Relaxed structures: R-3m As(0001) on P63/mmc WS2(0001)

3 cells of As(0001) on 4 of WS2(0001), with [1-100] along [11-20]; the film is strained by −2.9% and −2.9% in the plane and +6.2% along its normal. The learned potential PET-MAD placed the film on the substrate, for up to three pairs of terminations. DFT then relaxed up to 6 Å on each side of the interface, with the rest of the substrate held and the rest of the film rigid, and the same atoms of each slab alone.

The strained slab of R-3m As(0001) alone (As24), relaxed in r2SCAN+rVV10:
24
Lattice="6.3348 0 0 -3.1674 5.4861 0 0 0 26.88" pbc="T T F"
As 1.053 1.796 6.513
As 4.221 3.625 6.513
As 1.053 5.454 6.513
As 3.164 1.795 7.852
As -0.003 3.623 7.852
As 3.164 5.452 7.852
As 5.273 1.795 10.874
As 2.106 3.624 10.874
As -1.062 5.453 10.874
As 1.049 1.795 12.197
As 4.217 3.623 12.197
As 1.049 5.452 12.197
As 3.162 1.794 14.674
As -0.006 3.623 14.674
As 3.162 5.451 14.674
As 5.273 1.795 16
As 2.106 3.624 16
As -1.062 5.453 16
As 1.056 1.804 19.027
As 4.223 3.632 19.027
As 1.056 5.461 19.027
As 3.167 1.805 20.367
As -0.001 3.633 20.367
As 3.167 5.462 20.367
